Relaxed structures from a DFT study of these cases:
- MoF6 adsorbed on a full inhibitor layer of butanethiol (bound by BuSH → C4H9S* + ½ H2; 5.6 per nm²) on bare TiN(100)
- the reaction [C4H9S]* + MoF6 → F* + [C4H9S]MoF5* at a full inhibitor layer of butanethiol (bound by BuSH → C4H9S* + ½ H2; 5.6 per nm²) on bare TiN(100)
- MoF6 adsorbed on a full inhibitor layer of butanethiol (bound by BuSH → C4H9S* + ½ H2; 5.6 per nm²), less one molecule per cell, on bare TiN(100)
- the reaction [C4H9S]* + MoF6 → F* + [C4H9S]MoF5 at a full inhibitor layer of butanethiol (bound by BuSH → C4H9S* + ½ H2; 5.6 per nm²), less one molecule per cell, on bare TiN(100)
- the reaction MoF6 → MoF6* (between the inhibitors) at a full inhibitor layer of butanethiol (bound by BuSH → C4H9S* + ½ H2; 5.6 per nm²), less one molecule per cell, on bare TiN(100)

They can include metastable forms and reference structures, such as a clean host or a free molecule. Learned potentials proposed many of the starting structures, and made any amorphous part.

A slab (C40F6H90MoN80S10Ti80), relaxed in r2SCAN+rVV10 with the first 80 atoms held:
307
Lattice="13.3585 0 0 0 13.3585 0 0 0 30" pbc="T T F"
N 0 0 6
N 6.679 0 6
Ti 4.676 0.668 6
Ti 11.355 0.668 6
N 2.672 1.336 6
N 9.351 1.336 6
Ti 0.668 2.004 6
Ti 7.347 2.004 6
N 5.343 2.672 6
N 12.023 2.672 6
Ti 3.34 3.34 6
Ti 10.019 3.34 6
N 1.336 4.008 6
N 8.015 4.008 6
Ti 6.011 4.676 6
Ti 12.691 4.676 6
N 4.008 5.343 6
N 10.687 5.343 6
Ti 2.004 6.011 6
Ti 8.683 6.011 6
N 0 6.679 6
N 6.679 6.679 6
Ti 4.676 7.347 6
Ti 11.355 7.347 6
N 2.672 8.015 6
N 9.351 8.015 6
Ti 0.668 8.683 6
Ti 7.347 8.683 6
N 5.343 9.351 6
N 12.023 9.351 6
Ti 3.34 10.019 6
Ti 10.019 10.019 6
N 1.336 10.687 6
N 8.015 10.687 6
Ti 6.011 11.355 6
Ti 12.691 11.355 6
N 4.008 12.023 6
N 10.687 12.023 6
Ti 2.004 12.691 6
Ti 8.683 12.691 6
Ti 0 0 8.112
Ti 6.679 0 8.112
N 4.676 0.668 8.112
N 11.355 0.668 8.112
Ti 2.672 1.336 8.112
Ti 9.351 1.336 8.112
N 0.668 2.004 8.112
N 7.347 2.004 8.112
Ti 5.343 2.672 8.112
Ti 12.023 2.672 8.112
N 3.34 3.34 8.112
N 10.019 3.34 8.112
Ti 1.336 4.008 8.112
Ti 8.015 4.008 8.112
N 6.011 4.676 8.112
N 12.691 4.676 8.112
Ti 4.008 5.343 8.112
Ti 10.687 5.343 8.112
N 2.004 6.011 8.112
N 8.683 6.011 8.112
Ti 0 6.679 8.112
Ti 6.679 6.679 8.112
N 4.676 7.347 8.112
N 11.355 7.347 8.112
Ti 2.672 8.015 8.112
Ti 9.351 8.015 8.112
N 0.668 8.683 8.112
N 7.347 8.683 8.112
Ti 5.343 9.351 8.112
Ti 12.023 9.351 8.112
N 3.34 10.019 8.112
N 10.019 10.019 8.112
Ti 1.336 10.687 8.112
Ti 8.015 10.687 8.112
N 6.011 11.355 8.112
N 12.691 11.355 8.112
Ti 4.008 12.023 8.112
Ti 10.687 12.023 8.112
N 2.004 12.691 8.112
N 8.683 12.691 8.112
Ti 4.662 0.661 10.235
Ti 11.365 0.673 10.222
Ti 0.654 1.997 10.235
Ti 7.359 2.009 10.223
Ti 3.351 3.345 10.222
Ti 10.005 3.332 10.236
Ti 5.998 4.668 10.235
Ti 12.701 4.681 10.222
Ti 1.99 6.004 10.234
Ti 8.694 6.017 10.223
Ti 11.341 7.34 10.235
Ti 4.687 7.353 10.222
Ti 0.679 8.689 10.222
Ti 7.334 8.676 10.236
Ti 3.326 10.012 10.235
Ti 10.03 10.025 10.222
Ti 12.676 11.348 10.235
Ti 6.023 11.36 10.223
Ti 2.015 12.696 10.221
Ti 8.67 12.683 10.236
N 6.673 0.008 10.267
N 2.665 1.344 10.266
N 9.354 1.325 10.27
N 5.347 2.661 10.269
N 12.016 2.68 10.266
N 1.339 3.997 10.268
N 8.009 4.016 10.266
N 10.69 5.333 10.269
N 4.001 5.352 10.266
N 6.683 6.669 10.269
N 13.352 6.688 10.266
N 2.675 8.005 10.268
N 9.344 8.023 10.267
N 12.026 9.34 10.269
N 5.337 9.359 10.266
N 1.329 10.695 10.266
N 8.019 10.676 10.27
N 4.011 12.012 10.268
N 10.68 12.031 10.266
N 0.003 13.348 10.269
N 4.604 0.634 12.29
N 11.414 0.699 12.253
N 0.597 1.97 12.291
N 7.407 2.034 12.255
N 9.949 3.306 12.292
N 3.4 3.37 12.252
N 5.941 4.642 12.291
N 12.75 4.707 12.253
N 1.933 5.978 12.292
N 8.743 6.042 12.254
N 11.284 7.314 12.293
N 4.735 7.378 12.253
N 7.277 8.65 12.292
N 0.728 8.714 12.252
N 3.268 9.985 12.29
N 10.079 10.05 12.253
N 12.619 11.321 12.291
N 6.072 11.385 12.253
N 2.064 12.722 12.251
N 8.613 12.657 12.293
Ti 6.67 0.022 12.379
Ti 9.365 1.311 12.377
Ti 2.662 1.359 12.377
Ti 5.357 2.649 12.375
Ti 12.014 2.694 12.379
Ti 1.348 3.987 12.374
Ti 8.007 4.028 12.379
Ti 10.7 5.321 12.376
Ti 3.999 5.365 12.378
Ti 6.693 6.656 12.375
Ti 13.35 6.702 12.379
Ti 2.685 7.993 12.374
Ti 9.343 8.037 12.381
Ti 12.036 9.329 12.376
Ti 5.335 9.373 12.379
Ti 1.327 10.709 12.378
Ti 8.029 10.664 12.377
Ti 4.02 12 12.374
Ti 10.678 12.044 12.381
Ti 0.013 13.336 12.375
S 10.281 0.075 14.508
S 6.252 1.414 14.503
S 2.252 2.764 14.499
S 11.609 4.09 14.503
S 7.601 5.418 14.504
S 3.595 6.761 14.503
S 12.949 8.101 14.502
S 8.94 9.43 14.505
S 4.923 10.768 14.499
S 0.924 12.107 14.498
H 4.058 0.622 15.134
H 6.767 8.594 15.144
H 2.737 9.965 15.146
H 0.074 1.95 15.157
H 9.431 3.275 15.16
H 5.422 4.599 15.153
H 1.416 5.951 15.163
H 10.774 7.29 15.171
H 12.111 11.298 15.196
H 8.11 12.604 15.162
C 5.011 0.754 15.659
C 1.03 2.101 15.672
C 10.388 3.421 15.676
C 6.377 4.745 15.671
C 2.373 6.096 15.677
C 11.734 7.432 15.68
C 7.715 8.756 15.67
C 3.693 10.103 15.664
C 13.078 11.44 15.691
C 9.061 12.766 15.683
H 1.392 1.116 15.975
H 10.749 2.434 15.974
H 6.738 3.758 15.968
H 2.733 5.109 15.976
H 12.095 6.443 15.972
H 8.085 7.775 15.977
H 4.048 9.114 15.96
H 0.086 10.453 15.981
H 9.43 11.788 15.998
H 5.357 13.12 15.955
H 8.524 1.308 16.529
H 4.434 2.623 16.544
H 0.446 3.974 16.543
H 7.121 10.63 16.537
H 9.816 5.296 16.554
H 5.796 6.614 16.552
H 1.797 7.969 16.556
H 11.158 9.298 16.581
H 3.105 11.967 16.552
H 12.495 13.301 16.59
C 8.881 0.333 16.876
C 4.853 1.665 16.867
C 0.869 3.02 16.873
C 10.228 4.335 16.881
C 6.215 5.657 16.878
C 2.218 7.012 16.881
C 11.586 8.339 16.893
C 7.525 9.669 16.871
C 3.54 11.015 16.872
C 12.96 12.359 16.898
H 9.857 0.5 17.349
H 5.843 1.876 17.286
H 1.859 3.24 17.288
H 11.218 4.544 17.304
H 7.204 5.871 17.299
H 3.209 7.227 17.296
H 12.58 8.556 17.301
H 8.5 9.876 17.328
H 4.532 11.24 17.278
H 0.61 12.607 17.25
H 6.932 12.983 17.444
H 2.984 0.833 17.536
H 12.363 2.184 17.549
H 8.349 3.522 17.537
H 4.342 4.83 17.538
H 5.629 8.84 17.459
H 0.348 6.191 17.558
H 9.728 7.498 17.576
H 1.687 10.169 17.566
H 11.156 11.512 17.732
C 6.603 9.053 17.918
C 7.916 13.119 17.909
C 3.976 1.048 17.951
C 13.355 2.406 17.961
C 9.34 3.726 17.96
C 5.333 5.042 17.958
C 1.343 6.401 17.97
C 10.724 7.714 17.984
C 2.683 10.391 17.968
C 12.18 11.739 18.052
H 4.397 0.081 18.244
H 7.01 8.084 18.225
H 8.256 12.124 18.205
H 0.42 1.44 18.254
H 9.746 2.753 18.253
H 5.749 4.072 18.252
H 1.759 5.431 18.261
H 11.15 6.744 18.264
H 3.116 9.427 18.253
H 12.634 10.777 18.314
H 7.432 1.632 18.91
H 3.417 2.906 18.933
H 12.785 4.261 18.943
H 8.795 5.59 18.943
H 4.773 6.901 18.939
H 6.032 10.917 18.885
H 0.79 8.261 18.953
H 10.167 9.569 18.968
H 2.13 12.247 18.954
H 11.607 0.205 19.087
C 6.425 9.931 19.147
C 7.79 0.628 19.154
C 3.84 1.93 19.184
C 13.215 3.287 19.194
C 9.203 4.607 19.194
C 5.193 5.924 19.191
C 1.214 7.285 19.202
C 10.596 8.596 19.217
C 2.556 11.272 19.203
C 12.149 12.634 19.283
H 7.38 10.085 19.649
H 13.161 12.899 19.598
H 8.757 0.731 19.654
H 4.812 2.102 19.651
H 0.829 3.469 19.658
H 10.174 4.769 19.67
H 6.164 6.098 19.662
H 2.189 7.459 19.664
H 11.572 8.778 19.675
H 3.532 11.446 19.663
H 7.102 0.184 19.876
H 3.191 1.467 19.931
H 12.572 2.819 19.942
H 8.544 4.149 19.934
H 4.542 5.461 19.936
H 5.742 9.477 19.868
H 0.569 6.825 19.953
H 9.956 8.143 19.977
H 1.912 10.81 19.954
H 11.662 12.135 20.119
F 9.305 11.455 20.199
F 8.623 9.55 21.851
F 7.346 11.831 21.886
Mo 9.122 11.325 22.056
F 10.899 10.806 22.155
F 9.63 13.1 22.187
F 8.946 11.201 23.883

A slab (C40F6H90MoN80S10Ti80), relaxed in r2SCAN+rVV10 with the first 80 atoms held:
307
Lattice="13.3585 0 0 0 13.3585 0 0 0 30" pbc="T T F"
N 0 0 6
N 6.679 0 6
Ti 4.676 0.668 6
Ti 11.355 0.668 6
N 2.672 1.336 6
N 9.351 1.336 6
Ti 0.668 2.004 6
Ti 7.347 2.004 6
N 5.343 2.672 6
N 12.023 2.672 6
Ti 3.34 3.34 6
Ti 10.019 3.34 6
N 1.336 4.008 6
N 8.015 4.008 6
Ti 6.011 4.676 6
Ti 12.691 4.676 6
N 4.008 5.343 6
N 10.687 5.343 6
Ti 2.004 6.011 6
Ti 8.683 6.011 6
N 0 6.679 6
N 6.679 6.679 6
Ti 4.676 7.347 6
Ti 11.355 7.347 6
N 2.672 8.015 6
N 9.351 8.015 6
Ti 0.668 8.683 6
Ti 7.347 8.683 6
N 5.343 9.351 6
N 12.023 9.351 6
Ti 3.34 10.019 6
Ti 10.019 10.019 6
N 1.336 10.687 6
N 8.015 10.687 6
Ti 6.011 11.355 6
Ti 12.691 11.355 6
N 4.008 12.023 6
N 10.687 12.023 6
Ti 2.004 12.691 6
Ti 8.683 12.691 6
Ti 0 0 8.112
Ti 6.679 0 8.112
N 4.676 0.668 8.112
N 11.355 0.668 8.112
Ti 2.672 1.336 8.112
Ti 9.351 1.336 8.112
N 0.668 2.004 8.112
N 7.347 2.004 8.112
Ti 5.343 2.672 8.112
Ti 12.023 2.672 8.112
N 3.34 3.34 8.112
N 10.019 3.34 8.112
Ti 1.336 4.008 8.112
Ti 8.015 4.008 8.112
N 6.011 4.676 8.112
N 12.691 4.676 8.112
Ti 4.008 5.343 8.112
Ti 10.687 5.343 8.112
N 2.004 6.011 8.112
N 8.683 6.011 8.112
Ti 0 6.679 8.112
Ti 6.679 6.679 8.112
N 4.676 7.347 8.112
N 11.355 7.347 8.112
Ti 2.672 8.015 8.112
Ti 9.351 8.015 8.112
N 0.668 8.683 8.112
N 7.347 8.683 8.112
Ti 5.343 9.351 8.112
Ti 12.023 9.351 8.112
N 3.34 10.019 8.112
N 10.019 10.019 8.112
Ti 1.336 10.687 8.112
Ti 8.015 10.687 8.112
N 6.011 11.355 8.112
N 12.691 11.355 8.112
Ti 4.008 12.023 8.112
Ti 10.687 12.023 8.112
N 2.004 12.691 8.112
N 8.683 12.691 8.112
Ti 4.662 0.661 10.236
Ti 11.366 0.673 10.223
Ti 0.654 1.997 10.235
Ti 7.359 2.009 10.224
Ti 3.351 3.345 10.223
Ti 10.005 3.332 10.236
Ti 5.998 4.668 10.236
Ti 12.702 4.681 10.222
Ti 1.99 6.004 10.235
Ti 8.694 6.017 10.223
Ti 11.341 7.34 10.236
Ti 4.687 7.353 10.223
Ti 0.679 8.689 10.223
Ti 7.334 8.676 10.236
Ti 3.326 10.012 10.236
Ti 10.03 10.024 10.223
Ti 12.677 11.348 10.236
Ti 6.023 11.36 10.223
Ti 2.015 12.696 10.222
Ti 8.67 12.683 10.237
N 6.673 0.008 10.267
N 2.665 1.344 10.266
N 9.355 1.325 10.27
N 5.347 2.661 10.269
N 12.016 2.68 10.267
N 1.339 3.997 10.269
N 8.009 4.016 10.267
N 10.69 5.333 10.27
N 4.001 5.352 10.267
N 6.683 6.669 10.27
N 13.352 6.688 10.267
N 2.676 8.005 10.269
N 9.345 8.024 10.267
N 12.026 9.341 10.27
N 5.337 9.359 10.267
N 1.329 10.695 10.266
N 8.019 10.676 10.27
N 4.011 12.012 10.269
N 10.68 12.031 10.267
N 0.003 13.348 10.269
N 4.603 0.634 12.29
N 11.415 0.699 12.253
N 0.597 1.97 12.291
N 7.408 2.034 12.257
N 9.949 3.306 12.292
N 3.4 3.371 12.253
N 5.941 4.642 12.292
N 12.751 4.707 12.253
N 1.933 5.979 12.292
N 8.743 6.042 12.255
N 11.285 7.314 12.293
N 4.736 7.378 12.254
N 7.277 8.65 12.293
N 0.728 8.714 12.253
N 3.268 9.986 12.291
N 10.079 10.05 12.254
N 12.619 11.321 12.291
N 6.072 11.385 12.254
N 2.063 12.722 12.253
N 8.613 12.657 12.293
Ti 6.67 0.022 12.381
Ti 9.366 1.312 12.378
Ti 2.662 1.359 12.378
Ti 5.357 2.649 12.376
Ti 12.014 2.694 12.38
Ti 1.349 3.987 12.375
Ti 8.007 4.028 12.38
Ti 10.701 5.322 12.376
Ti 3.999 5.365 12.379
Ti 6.693 6.656 12.376
Ti 13.35 6.702 12.381
Ti 2.685 7.993 12.375
Ti 9.343 8.038 12.382
Ti 12.036 9.329 12.376
Ti 5.335 9.373 12.38
Ti 1.327 10.709 12.38
Ti 8.029 10.664 12.378
Ti 4.021 12 12.375
Ti 10.679 12.044 12.382
Ti 0.012 13.336 12.376
S 10.282 0.075 14.506
S 6.25 1.415 14.503
S 2.252 2.764 14.499
S 11.61 4.09 14.502
S 7.602 5.418 14.504
S 3.596 6.761 14.504
S 12.949 8.102 14.504
S 8.941 9.432 14.506
S 4.925 10.768 14.5
S 0.922 12.106 14.5
H 4.056 0.622 15.133
H 6.769 8.597 15.149
H 0.075 1.948 15.158
H 9.435 3.274 15.162
H 5.426 4.597 15.158
H 1.418 5.948 15.164
H 10.774 7.29 15.172
H 2.74 9.964 15.15
H 12.11 11.295 15.199
H 8.113 12.601 15.158
C 5.008 0.755 15.658
C 1.031 2.1 15.672
C 10.392 3.421 15.676
C 6.381 4.745 15.674
C 2.375 6.096 15.678
C 11.734 7.433 15.681
C 7.719 8.758 15.673
C 3.697 10.103 15.667
C 13.077 11.44 15.694
C 9.062 12.768 15.68
H 1.395 1.117 15.976
H 10.754 2.434 15.975
H 6.744 3.759 15.973
H 2.736 5.11 15.979
H 12.096 6.444 15.973
H 8.089 7.777 15.979
H 4.053 9.114 15.963
H 0.086 10.454 15.986
H 9.433 11.791 16
H 5.355 13.122 15.956
H 8.52 1.312 16.516
H 4.425 2.623 16.542
H 0.441 3.972 16.544
H 7.127 10.631 16.544
H 9.817 5.294 16.555
H 5.797 6.615 16.553
H 1.793 7.968 16.555
H 11.151 9.296 16.584
H 3.109 11.967 16.554
H 12.487 13.3 16.591
C 8.877 0.339 16.869
C 4.849 1.667 16.865
C 0.869 3.02 16.873
C 10.234 4.336 16.881
C 6.219 5.659 16.879
C 2.217 7.013 16.882
C 11.583 8.339 16.894
C 7.531 9.67 16.876
C 3.544 11.016 16.874
C 12.956 12.36 16.899
H 9.852 0.509 17.343
H 5.839 1.884 17.281
H 1.86 3.244 17.285
H 11.224 4.548 17.299
H 7.208 5.877 17.298
H 3.209 7.232 17.295
H 12.576 8.56 17.303
H 8.506 9.876 17.333
H 4.538 11.241 17.278
H 0.605 12.613 17.25
H 6.929 12.985 17.434
H 2.987 0.826 17.541
H 8.361 3.514 17.546
H 4.351 4.826 17.545
H 5.635 8.842 17.464
H 12.37 2.174 17.556
H 0.352 6.183 17.561
H 9.73 7.486 17.576
H 1.695 10.166 17.571
H 11.157 11.505 17.738
C 6.609 9.052 17.922
C 7.911 13.13 17.902
C 3.979 1.048 17.953
C 0.003 2.402 17.964
C 9.353 3.725 17.964
C 5.341 5.045 17.964
C 1.345 6.4 17.972
C 10.724 7.707 17.984
C 2.69 10.393 17.972
C 12.18 11.739 18.056
H 4.407 0.085 18.247
H 7.015 8.081 18.225
H 8.254 12.139 18.209
H 0.434 1.44 18.258
H 9.765 2.754 18.259
H 5.762 4.078 18.261
H 1.767 5.433 18.265
H 11.156 6.739 18.262
H 3.126 9.431 18.262
H 12.641 10.78 18.319
H 7.414 1.65 18.882
H 3.409 2.905 18.932
H 12.782 4.254 18.947
H 8.792 5.585 18.944
H 4.77 6.904 18.936
H 6.049 10.915 18.897
H 0.782 8.259 18.95
H 10.149 9.551 18.982
H 2.125 12.248 18.951
H 11.591 0.201 19.091
C 7.777 0.65 19.137
C 3.84 1.932 19.185
C 13.221 3.285 19.197
C 9.215 4.609 19.196
C 5.197 5.931 19.193
C 1.212 7.286 19.203
C 10.589 8.582 19.222
C 6.434 9.925 19.156
C 2.56 11.278 19.204
C 12.144 12.636 19.286
H 8.741 0.765 19.639
H 4.813 2.113 19.648
H 13.155 12.914 19.595
H 0.836 3.475 19.656
H 10.187 4.785 19.663
H 6.168 6.115 19.661
H 2.186 7.467 19.664
H 11.564 8.773 19.68
H 7.387 10.069 19.664
H 3.536 11.463 19.659
H 7.087 0.212 19.861
H 3.198 1.466 19.935
H 12.586 2.813 19.949
H 8.569 4.145 19.944
H 4.551 5.468 19.941
H 5.743 9.472 19.87
H 0.569 6.824 19.955
H 9.957 8.112 19.978
H 1.922 10.815 19.959
H 11.667 12.134 20.125
F 9.297 11.441 20.196
F 7.348 11.954 21.864
F 8.593 9.658 21.965
Mo 9.117 11.434 22.06
F 9.648 13.21 22.071
F 10.886 10.898 22.187
F 8.95 11.43 23.893

A slab (C40F6H90MoN80S10Ti80, net moment 0.5 μB), relaxed in r2SCAN+rVV10 with the first 80 atoms held:
307
Lattice="13.3585 0 0 0 13.3585 0 0 0 30" pbc="T T F"
N 0 0 6
N 6.679 0 6
Ti 4.676 0.668 6
Ti 11.355 0.668 6
N 2.672 1.336 6
N 9.351 1.336 6
Ti 0.668 2.004 6
Ti 7.347 2.004 6
N 5.343 2.672 6
N 12.023 2.672 6
Ti 3.34 3.34 6
Ti 10.019 3.34 6
N 1.336 4.008 6
N 8.015 4.008 6
Ti 6.011 4.676 6
Ti 12.691 4.676 6
N 4.008 5.343 6
N 10.687 5.343 6
Ti 2.004 6.011 6
Ti 8.683 6.011 6
N 0 6.679 6
N 6.679 6.679 6
Ti 4.676 7.347 6
Ti 11.355 7.347 6
N 2.672 8.015 6
N 9.351 8.015 6
Ti 0.668 8.683 6
Ti 7.347 8.683 6
N 5.343 9.351 6
N 12.023 9.351 6
Ti 3.34 10.019 6
Ti 10.019 10.019 6
N 1.336 10.687 6
N 8.015 10.687 6
Ti 6.011 11.355 6
Ti 12.691 11.355 6
N 4.008 12.023 6
N 10.687 12.023 6
Ti 2.004 12.691 6
Ti 8.683 12.691 6
Ti 0 0 8.112
Ti 6.679 0 8.112
N 4.676 0.668 8.112
N 11.355 0.668 8.112
Ti 2.672 1.336 8.112
Ti 9.351 1.336 8.112
N 0.668 2.004 8.112
N 7.347 2.004 8.112
Ti 5.343 2.672 8.112
Ti 12.023 2.672 8.112
N 3.34 3.34 8.112
N 10.019 3.34 8.112
Ti 1.336 4.008 8.112
Ti 8.015 4.008 8.112
N 6.011 4.676 8.112
N 12.691 4.676 8.112
Ti 4.008 5.343 8.112
Ti 10.687 5.343 8.112
N 2.004 6.011 8.112
N 8.683 6.011 8.112
Ti 0 6.679 8.112
Ti 6.679 6.679 8.112
N 4.676 7.347 8.112
N 11.355 7.347 8.112
Ti 2.672 8.015 8.112
Ti 9.351 8.015 8.112
N 0.668 8.683 8.112
N 7.347 8.683 8.112
Ti 5.343 9.351 8.112
Ti 12.023 9.351 8.112
N 3.34 10.019 8.112
N 10.019 10.019 8.112
Ti 1.336 10.687 8.112
Ti 8.015 10.687 8.112
N 6.011 11.355 8.112
N 12.691 11.355 8.112
Ti 4.008 12.023 8.112
Ti 10.687 12.023 8.112
N 2.004 12.691 8.112
N 8.683 12.691 8.112
Ti 4.662 0.661 10.236
Ti 11.365 0.673 10.223
Ti 0.654 1.997 10.236
Ti 7.359 2.009 10.224
Ti 3.351 3.345 10.222
Ti 10.005 3.332 10.236
Ti 5.998 4.668 10.236
Ti 12.701 4.681 10.222
Ti 1.991 6.005 10.235
Ti 8.694 6.017 10.223
Ti 11.341 7.34 10.236
Ti 4.687 7.353 10.223
Ti 0.679 8.689 10.222
Ti 7.334 8.676 10.237
Ti 3.326 10.012 10.236
Ti 10.03 10.024 10.223
Ti 12.677 11.348 10.236
Ti 6.023 11.36 10.223
Ti 2.015 12.696 10.222
Ti 8.67 12.683 10.237
N 6.673 0.008 10.267
N 2.665 1.345 10.266
N 9.355 1.325 10.27
N 5.347 2.661 10.269
N 12.016 2.68 10.267
N 1.339 3.998 10.269
N 8.009 4.016 10.267
N 10.69 5.333 10.27
N 4.001 5.352 10.267
N 6.683 6.669 10.27
N 13.352 6.688 10.267
N 2.676 8.005 10.269
N 9.345 8.024 10.267
N 12.026 9.341 10.269
N 5.337 9.359 10.267
N 1.329 10.695 10.266
N 8.019 10.677 10.27
N 4.011 12.012 10.269
N 10.68 12.031 10.267
N 0.003 13.348 10.269
N 4.603 0.634 12.289
N 11.415 0.699 12.253
N 0.596 1.97 12.291
N 7.408 2.034 12.256
N 9.948 3.306 12.292
N 3.4 3.371 12.252
N 5.941 4.642 12.292
N 12.751 4.707 12.253
N 1.933 5.979 12.292
N 8.744 6.042 12.254
N 11.284 7.314 12.293
N 4.736 7.378 12.253
N 7.277 8.649 12.293
N 0.729 8.715 12.251
N 3.268 9.985 12.291
N 10.08 10.05 12.253
N 12.619 11.321 12.291
N 6.072 11.386 12.254
N 2.064 12.722 12.252
N 8.613 12.657 12.294
Ti 6.67 0.022 12.382
Ti 9.366 1.312 12.379
Ti 2.662 1.359 12.378
Ti 5.357 2.65 12.377
Ti 12.014 2.693 12.38
Ti 1.348 3.987 12.375
Ti 8.007 4.028 12.381
Ti 10.701 5.322 12.377
Ti 3.999 5.365 12.38
Ti 6.693 6.656 12.377
Ti 13.35 6.702 12.381
Ti 2.686 7.993 12.376
Ti 9.343 8.037 12.383
Ti 12.036 9.329 12.377
Ti 5.335 9.373 12.381
Ti 1.327 10.709 12.381
Ti 8.029 10.665 12.379
Ti 4.02 12.001 12.376
Ti 10.679 12.044 12.383
Ti 0.013 13.336 12.377
S 10.283 0.075 14.506
S 6.246 1.417 14.501
S 2.251 2.767 14.496
S 11.61 4.089 14.501
S 7.603 5.419 14.503
S 3.597 6.762 14.503
S 12.95 8.103 14.501
S 8.941 9.433 14.505
S 4.925 10.769 14.499
S 0.923 12.104 14.499
H 4.049 0.628 15.126
H 6.77 8.597 15.15
H 0.074 1.95 15.156
H 9.435 3.273 15.161
H 5.427 4.598 15.161
H 1.42 5.948 15.166
H 10.777 7.289 15.168
H 2.743 9.962 15.152
H 12.112 11.294 15.2
H 8.114 12.597 15.156
C 5 0.76 15.654
C 1.03 2.103 15.67
C 10.392 3.419 15.675
C 6.384 4.747 15.676
C 2.377 6.096 15.679
C 11.736 7.432 15.678
C 7.72 8.76 15.674
C 3.7 10.103 15.668
C 13.079 11.438 15.694
C 9.062 12.768 15.681
H 1.394 1.12 15.974
H 10.755 2.433 15.973
H 6.748 3.761 15.974
H 2.74 5.111 15.98
H 12.1 6.444 15.969
H 8.092 7.78 15.981
H 4.058 9.116 15.964
H 0.089 10.452 15.985
H 9.435 11.794 16.005
H 5.345 13.127 15.953
H 8.522 1.317 16.508
H 4.414 2.628 16.536
H 0.44 3.976 16.542
H 7.124 10.633 16.542
H 9.819 5.293 16.553
H 5.801 6.617 16.554
H 1.796 7.969 16.556
H 11.148 9.292 16.587
H 3.111 11.969 16.553
H 12.493 13.299 16.591
C 8.871 0.343 16.866
C 4.84 1.674 16.86
C 0.868 3.023 16.871
C 10.236 4.335 16.879
C 6.224 5.661 16.88
C 2.22 7.014 16.883
C 11.583 8.335 16.894
C 7.533 9.674 16.875
C 3.547 11.018 16.874
C 12.962 12.359 16.899
H 0.612 12.611 17.248
H 9.842 0.509 17.35
H 5.83 1.892 17.274
H 1.859 3.247 17.283
H 11.227 4.547 17.296
H 7.214 5.879 17.297
H 3.212 7.233 17.296
H 12.576 8.557 17.303
H 8.508 9.885 17.328
H 4.541 11.244 17.277
H 6.916 12.994 17.409
H 2.98 0.829 17.54
H 8.364 3.513 17.548
H 5.644 8.835 17.472
H 12.368 2.178 17.552
H 4.358 4.828 17.552
H 0.355 6.183 17.561
H 9.734 7.471 17.568
H 1.698 10.168 17.573
H 11.162 11.51 17.748
C 3.973 1.054 17.95
C 6.618 9.055 17.927
C 7.891 13.14 17.89
C 0.002 2.405 17.961
C 9.356 3.725 17.965
C 5.349 5.047 17.967
C 1.348 6.401 17.973
C 10.727 7.694 17.98
C 2.694 10.395 17.973
C 12.188 11.741 18.06
H 4.403 0.091 18.244
H 7.032 8.089 18.233
H 8.229 12.153 18.209
H 0.431 1.442 18.253
H 9.769 2.755 18.261
H 5.771 4.081 18.264
H 1.771 5.435 18.267
H 11.162 6.727 18.251
H 3.13 9.433 18.263
H 12.647 10.782 18.324
H 7.401 1.673 18.85
H 3.405 2.911 18.929
H 12.781 4.256 18.946
H 8.794 5.585 18.944
H 4.778 6.906 18.94
H 0.781 8.259 18.95
H 6.036 10.916 18.894
H 10.141 9.529 18.99
H 2.133 12.252 18.952
H 11.612 0.209 19.091
C 7.74 0.668 19.118
C 3.836 1.939 19.181
C 13.22 3.286 19.194
C 9.22 4.61 19.195
C 5.208 5.934 19.196
C 1.213 7.288 19.203
C 10.586 8.56 19.222
C 6.441 9.934 19.155
C 2.566 11.281 19.205
C 12.162 12.643 19.286
H 8.692 0.767 19.645
H 4.809 2.119 19.643
H 13.175 12.916 19.591
H 0.834 3.474 19.655
H 10.192 4.789 19.66
H 6.18 6.12 19.661
H 2.187 7.472 19.663
H 11.558 8.752 19.684
H 7.396 10.1 19.65
H 3.542 11.463 19.66
H 7.025 0.244 19.824
H 3.194 1.473 19.932
H 12.584 2.813 19.945
H 8.577 4.146 19.945
H 4.566 5.47 19.947
H 5.766 9.475 19.881
H 0.572 6.825 19.955
H 9.955 8.082 19.973
H 1.927 10.82 19.96
F 9.327 11.433 20.134
H 11.685 12.146 20.128
F 7.349 11.962 21.786
F 8.586 9.699 21.945
Mo 9.126 11.471 22.008
F 9.69 13.236 21.986
F 10.896 10.94 22.156
F 8.94 11.532 23.847
